Relaxed structures: Fm-3m LiCl(100) on Pnna GeAsSe(001)

4 cells of LiCl(100) on 1 of GeAsSe(001), with [001] along [100]; the film is strained by +0.2% and +0.2% in the plane and +0.1% along its normal. The learned potential PET-MAD placed the film on the substrate, for up to three pairs of terminations. DFT then relaxed up to 6 Å on each side of the interface, with the rest of the substrate held and the rest of the film rigid, and the same atoms of each slab alone.

The interface (16 As, 32 Cl, 16 Ge, 32 Li and 16 Se atoms), relaxed in r2SCAN+rVV10:
112
Lattice="5.0911 0 0 0 10.1889 0 0 0 56" pbc="T T F"
Se 4.739 1.583 7.123
Se 2.9 8.609 7.121
As 2.148 4.232 7.399
As 0.402 5.965 7.398
Ge 3.823 0 8.605
Ge 1.03 2.556 8.797
Ge 1.521 7.64 8.799
Ge 3.821 5.096 9.002
As 2.145 0.879 10.198
As 0.406 9.315 10.203
Se 4.718 3.491 10.477
Se 2.925 6.698 10.477
Se 2.181 3.502 13.1
Se 0.365 6.687 13.1
As 4.691 0.873 13.335
As 2.945 9.316 13.335
Ge 1.273 5.094 14.586
Ge 3.595 2.547 14.762
Ge 4.041 7.642 14.762
Ge 1.273 0 14.937
As 4.691 4.222 16.188
As 2.945 5.967 16.188
Se 2.181 1.592 16.423
Se 0.365 8.597 16.423
Se 4.726 1.592 19.022
Se 2.91 8.597 19.022
As 2.146 4.222 19.257
As 0.4 5.967 19.257
Ge 3.818 0 20.508
Ge 1.05 2.547 20.683
Ge 1.496 7.642 20.683
Ge 3.818 5.094 20.859
As 2.146 0.873 22.11
As 0.4 9.316 22.11
Se 4.726 3.502 22.345
Se 2.91 6.687 22.345
Se 2.184 3.51 24.968
Se 0.325 6.638 24.967
As 4.666 0.858 25.224
As 2.932 9.293 25.22
Ge 1.251 5.073 26.465
Ge 3.568 2.537 26.643
Ge 4.026 7.611 26.638
Ge 1.252 10.167 26.803
As 4.674 4.198 28.068
As 2.924 5.948 28.067
Se 2.092 1.617 28.265
Se 0.413 8.523 28.262
Cl 5.052 1.246 31.042
Cl 2.511 3.8 31.034
Cl 5.071 6.319 31.034
Cl 2.531 8.869 31.041
Li 2.538 1.199 31.165
Li 5.067 3.768 31.179
Li 2.511 6.345 31.176
Li 5.042 8.914 31.166
Cl 2.516 1.24 33.606
Li 5.058 1.239 33.56
Li 2.512 3.786 33.567
Cl 5.062 3.787 33.611
Cl 2.519 6.331 33.61
Li 5.062 6.334 33.566
Li 2.516 8.88 33.56
Cl 5.064 8.877 33.606
Li 2.515 1.238 36.131
Cl 5.061 1.238 36.131
Cl 2.515 3.785 36.131
Li 5.061 3.785 36.131
Li 2.515 6.332 36.131
Cl 5.061 6.332 36.131
Cl 2.515 8.879 36.131
Li 5.061 8.879 36.131
Cl 2.515 1.238 38.674
Li 5.061 1.238 38.674
Li 2.515 3.785 38.674
Cl 5.061 3.785 38.674
Cl 2.515 6.332 38.674
Li 5.061 6.332 38.674
Li 2.515 8.879 38.674
Cl 5.061 8.879 38.674
Li 2.515 1.238 41.217
Cl 5.061 1.238 41.217
Cl 2.515 3.785 41.217
Li 5.061 3.785 41.217
Li 2.515 6.332 41.217
Cl 5.061 6.332 41.217
Cl 2.515 8.879 41.217
Li 5.061 8.879 41.217
Cl 2.515 1.238 43.761
Li 5.061 1.238 43.761
Li 2.515 3.785 43.761
Cl 5.061 3.785 43.761
Cl 2.515 6.332 43.761
Li 5.061 6.332 43.761
Li 2.515 8.879 43.761
Cl 5.061 8.879 43.761
Li 2.525 1.244 46.342
Cl 5.061 1.236 46.276
Cl 2.515 3.783 46.276
Li 5.071 3.791 46.342
Li 2.525 6.338 46.342
Cl 5.061 6.331 46.276
Cl 2.515 8.878 46.276
Li 5.071 8.886 46.342
Li 5.064 1.242 48.704
Li 2.518 3.789 48.704
Li 5.064 6.336 48.704
Li 2.518 8.883 48.704
Cl 2.518 1.237 48.879
Cl 5.064 3.785 48.879
Cl 2.518 6.332 48.879
Cl 5.064 8.879 48.879

The strained slab of Fm-3m LiCl(100) alone (32 Cl and 32 Li atoms), relaxed in r2SCAN+rVV10:
64
Lattice="5.0911 0 0 0 10.1889 0 0 0 32" pbc="T T F"
Cl 5.064 1.234 7.068
Cl 2.514 3.782 7.062
Cl 5.061 6.325 7.066
Cl 2.518 8.877 7.07
Li 5.075 3.782 7.24
Li 5.051 8.877 7.247
Li 2.515 1.24 7.253
Li 2.51 6.33 7.254
Li 5.062 1.238 9.594
Li 2.516 3.786 9.594
Li 5.059 6.325 9.59
Li 2.517 8.878 9.595
Cl 2.517 1.236 9.671
Cl 5.06 3.786 9.67
Cl 2.513 6.329 9.667
Cl 5.062 8.878 9.668
Li 2.515 1.238 12.19
Cl 5.061 1.238 12.19
Cl 2.515 3.785 12.19
Li 5.061 3.785 12.19
Li 2.515 6.332 12.19
Cl 5.061 6.332 12.19
Cl 2.515 8.879 12.19
Li 5.061 8.879 12.19
Cl 2.515 1.238 14.733
Li 5.061 1.238 14.733
Li 2.515 3.785 14.733
Cl 5.061 3.785 14.733
Cl 2.515 6.332 14.733
Li 5.061 6.332 14.733
Li 2.515 8.879 14.733
Cl 5.061 8.879 14.733
Li 2.515 1.238 17.276
Cl 5.061 1.238 17.276
Cl 2.515 3.785 17.276
Li 5.061 3.785 17.276
Li 2.515 6.332 17.276
Cl 5.061 6.332 17.276
Cl 2.515 8.879 17.276
Li 5.061 8.879 17.276
Cl 2.515 1.238 19.82
Li 5.061 1.238 19.82
Li 2.515 3.785 19.82
Cl 5.061 3.785 19.82
Cl 2.515 6.332 19.82
Li 5.061 6.332 19.82
Li 2.515 8.879 19.82
Cl 5.061 8.879 19.82
Cl 5.061 1.236 22.335
Cl 2.515 3.783 22.335
Cl 5.061 6.331 22.335
Cl 2.515 8.878 22.335
Li 2.525 1.244 22.401
Li 5.071 3.791 22.401
Li 2.525 6.338 22.401
Li 5.071 8.886 22.401
Li 5.064 1.242 24.763
Li 2.518 3.789 24.763
Li 5.064 6.336 24.763
Li 2.518 8.883 24.763
Cl 2.518 1.237 24.938
Cl 5.064 3.785 24.938
Cl 2.518 6.332 24.938
Cl 5.064 8.879 24.938
